Relaxed structures: Fm-3m NaBr(100) on Fm-3m RbI(100)

8 cells of NaBr(100) on 5 of RbI(100), with [010] along [01-3]; the film is strained by −1.8% and −1.8% in the plane and +0.9% along its normal. The learned potential PET-MAD placed the film on the substrate, for up to three pairs of terminations. DFT then relaxed up to 6 Å on each side of the interface, with the rest of the substrate held and the rest of the film rigid, and the same atoms of each slab alone.

The interface (56 Br, 25 I, 56 Na and 25 Rb atoms), relaxed in r2SCAN+rVV10:
162
Lattice="5.1726 10.3452 0 -10.3452 5.1726 0 0 0 50.4" pbc="T T F"
Rb 0.001 0.005 7.188
I -2.587 2.59 7.164
Rb -5.171 5.177 7.188
Rb 0.001 5.177 7.188
I -7.759 7.763 7.164
I -2.587 7.763 7.164
I 2.586 7.763 7.164
Rb -5.171 10.35 7.188
Rb 0.001 10.35 7.188
I -2.587 12.936 7.164
I -0.005 0.002 10.834
Rb -2.576 2.596 10.826
I -5.178 5.175 10.834
I -0.005 5.175 10.834
Rb -7.748 7.769 10.826
Rb -2.576 7.769 10.826
Rb 2.597 7.769 10.826
I -5.178 10.347 10.834
I -0.005 10.347 10.834
Rb -2.576 12.942 10.826
Rb 0 0 14.491
I -2.586 2.586 14.491
Rb -5.173 5.173 14.491
Rb 0 5.173 14.491
I -7.759 7.759 14.491
I -2.586 7.759 14.491
I 2.586 7.759 14.491
Rb -5.173 10.345 14.491
Rb 0 10.345 14.491
I -2.586 12.931 14.491
Rb -2.6 2.547 18.145
Rb -7.748 7.718 18.102
I -0.012 10.294 18.107
Rb -2.601 12.898 18.125
I -5.176 5.12 18.211
I -0.001 5.13 18.155
Rb -2.599 7.703 18.156
Rb 2.592 7.715 18.153
I -5.167 10.304 18.2
I 5.159 10.317 18.174
I -7.705 7.729 21.698
Rb -0.058 10.261 21.678
I -2.667 2.482 21.832
Rb 0.049 5.074 21.773
I -2.499 7.596 21.847
I 2.57 7.759 21.843
Rb 5.144 10.337 21.81
I -2.663 12.822 21.764
Rb -5.197 5.045 21.887
Rb -5.143 10.264 21.885
Na 2.38 8.317 25.046
Na -1.623 7.255 25.101
Na -3.922 1.998 25.214
Br 0.953 5.762 25.207
Br -0.17 9.784 25.152
Br -2.82 4.647 25.305
Br -4.211 8.556 25.327
Br 3.782 10.884 25.253
Na -2.722 11.122 25.327
Br -5.365 12.224 25.254
Br -6.516 3.341 25.388
Na -0.28 3.174 25.468
Br -8.026 7.056 25.524
Na -6.835 9.672 25.485
Na -3.99 14.762 25.543
Na -5.382 5.962 25.63
Br -1.522 7.172 28.242
Br 2.368 8.391 28.219
Na -0.183 9.723 28.229
Na -2.793 4.572 28.282
Na 1.028 5.847 28.257
Na -4.093 8.475 28.298
Br -2.769 11.032 28.298
Na 3.68 10.954 28.269
Na -5.396 12.275 28.27
Br 1.134 12.293 28.27
Na -1.441 13.595 28.322
Br -0.241 3.238 28.358
Br -5.37 5.868 28.436
Na -7.996 7.113 28.384
Br -6.721 9.722 28.368
Br -4.077 14.838 28.396
Na -0.211 3.25 31.289
Br -2.797 4.543 31.289
Na -5.384 5.837 31.289
Br 1.082 5.837 31.289
Br -7.97 7.13 31.289
Na -1.504 7.13 31.289
Br -4.09 8.423 31.289
Na 2.375 8.423 31.289
Na -6.677 9.716 31.289
Br -0.211 9.716 31.289
Na -2.797 11.009 31.289
Br 3.668 11.009 31.289
Br -5.384 12.302 31.289
Na 1.082 12.302 31.289
Br -1.504 13.595 31.289
Na -4.09 14.889 31.289
Br -0.211 3.25 34.261
Na -2.797 4.543 34.261
Br -5.384 5.837 34.261
Na 1.082 5.837 34.261
Na -7.97 7.13 34.261
Br -1.504 7.13 34.261
Na -4.09 8.423 34.261
Br 2.375 8.423 34.261
Br -6.677 9.716 34.261
Na -0.211 9.716 34.261
Br -2.797 11.009 34.261
Na 3.668 11.009 34.261
Na -5.384 12.302 34.261
Br 1.082 12.302 34.261
Na -1.504 13.595 34.261
Br -4.09 14.889 34.261
Na -0.211 3.25 37.233
Br -2.797 4.543 37.233
Na -5.384 5.837 37.233
Br 1.082 5.837 37.233
Br -7.97 7.13 37.233
Na -1.504 7.13 37.233
Br -4.09 8.423 37.233
Na 2.375 8.423 37.233
Na -6.677 9.716 37.233
Br -0.211 9.716 37.233
Na -2.797 11.009 37.233
Br 3.668 11.009 37.233
Br -5.384 12.302 37.233
Na 1.082 12.302 37.233
Br -1.504 13.595 37.233
Na -4.09 14.889 37.233
Br -0.208 3.247 40.185
Na -2.788 4.544 40.223
Br -5.381 5.833 40.185
Na 1.092 5.837 40.223
Na -7.961 7.13 40.223
Br -1.501 7.126 40.185
Na -4.081 8.424 40.223
Br 2.378 8.42 40.185
Br -6.674 9.713 40.185
Na -0.202 9.717 40.223
Br -2.794 11.006 40.185
Na 3.678 11.01 40.223
Na -5.374 12.303 40.223
Br 1.085 12.299 40.185
Na -1.495 13.596 40.223
Br -4.087 14.885 40.185
Na -0.205 3.246 43.101
Na -5.378 5.832 43.101
Na -1.498 7.125 43.101
Na 2.381 8.418 43.101
Na -6.671 9.711 43.101
Na -2.791 11.005 43.101
Na 1.088 12.298 43.101
Na -4.085 14.884 43.101
Br -2.793 4.537 43.243
Br 1.087 5.83 43.243
Br -7.965 7.123 43.243
Br -4.086 8.417 43.243
Br -0.206 9.71 43.243
Br 3.673 11.003 43.243
Br -5.379 12.296 43.243
Br -1.5 13.589 43.243

The strained slab of Fm-3m NaBr(100) alone (56 Br and 56 Na atoms), relaxed in r2SCAN+rVV10:
112
Lattice="5.1726 10.3452 0 -10.3452 5.1726 0 0 0 32" pbc="T T F"
Br -2.79 4.532 7.025
Br 1.089 5.826 7.022
Br -7.965 7.119 7.022
Br -4.085 8.411 7.022
Br -0.205 9.705 7.024
Br 3.675 10.998 7.022
Br -5.378 12.291 7.024
Br -1.499 13.585 7.023
Na -0.204 3.239 7.168
Na -5.376 5.826 7.166
Na -1.497 7.121 7.166
Na 2.382 8.415 7.168
Na -6.668 9.705 7.167
Na -2.789 10.999 7.165
Na 1.09 12.292 7.166
Na -4.082 14.879 7.167
Na -2.796 4.535 10.03
Na 1.083 5.828 10.027
Na -7.97 7.123 10.027
Na -4.09 8.414 10.028
Na -0.209 9.709 10.034
Na 3.67 11.001 10.029
Na -5.384 12.295 10.029
Na -1.503 13.587 10.031
Br -0.212 3.242 10.075
Br -5.385 5.828 10.073
Br -1.504 7.122 10.073
Br 2.375 8.415 10.075
Br -6.678 9.707 10.074
Br -2.799 11.001 10.073
Br 1.082 12.293 10.073
Br -4.091 14.881 10.073
Na -0.214 3.247 13.024
Br -2.8 4.54 13.024
Na -5.386 5.833 13.024
Br 1.079 5.833 13.024
Br -7.973 7.126 13.024
Na -1.507 7.126 13.024
Br -4.093 8.419 13.024
Na 2.373 8.419 13.024
Na -6.679 9.712 13.024
Br -0.214 9.712 13.024
Na -2.8 11.005 13.024
Br 3.666 11.005 13.024
Br -5.386 12.299 13.024
Na 1.079 12.299 13.024
Br -1.507 13.592 13.024
Na -4.093 14.885 13.024
Br -0.214 3.247 15.996
Na -2.8 4.54 15.996
Br -5.386 5.833 15.996
Na 1.079 5.833 15.996
Na -7.973 7.126 15.996
Br -1.507 7.126 15.996
Na -4.093 8.419 15.996
Br 2.373 8.419 15.996
Br -6.679 9.712 15.996
Na -0.214 9.712 15.996
Br -2.8 11.005 15.996
Na 3.666 11.005 15.996
Na -5.386 12.299 15.996
Br 1.079 12.299 15.996
Na -1.507 13.592 15.996
Br -4.093 14.885 15.996
Na -0.214 3.247 18.968
Br -2.8 4.54 18.968
Na -5.386 5.833 18.968
Br 1.079 5.833 18.968
Br -7.973 7.126 18.968
Na -1.507 7.126 18.968
Br -4.093 8.419 18.968
Na 2.373 8.419 18.968
Na -6.679 9.712 18.968
Br -0.214 9.712 18.968
Na -2.8 11.005 18.968
Br 3.666 11.005 18.968
Br -5.386 12.299 18.968
Na 1.079 12.299 18.968
Br -1.507 13.592 18.968
Na -4.093 14.885 18.968
Br -0.211 3.243 21.92
Br -5.383 5.83 21.92
Br -1.504 7.123 21.92
Br 2.375 8.416 21.92
Br -6.676 9.709 21.92
Br -2.797 11.002 21.92
Br 1.082 12.295 21.92
Br -4.09 14.882 21.92
Na -2.791 4.54 21.958
Na 1.089 5.833 21.958
Na -7.963 7.127 21.958
Na -4.084 8.42 21.958
Na -0.204 9.713 21.958
Na 3.675 11.006 21.958
Na -5.377 12.299 21.958
Na -1.498 13.592 21.958
Na -0.208 3.242 24.836
Na -5.38 5.828 24.836
Na -1.501 7.121 24.836
Na 2.378 8.415 24.836
Na -6.674 9.708 24.836
Na -2.794 11.001 24.836
Na 1.085 12.294 24.836
Na -4.087 14.88 24.836
Br -2.795 4.533 24.978
Br 1.084 5.827 24.978
Br -7.968 7.12 24.978
Br -4.089 8.413 24.978
Br -0.209 9.706 24.978
Br 3.67 10.999 24.978
Br -5.382 12.292 24.978
Br -1.502 13.585 24.978
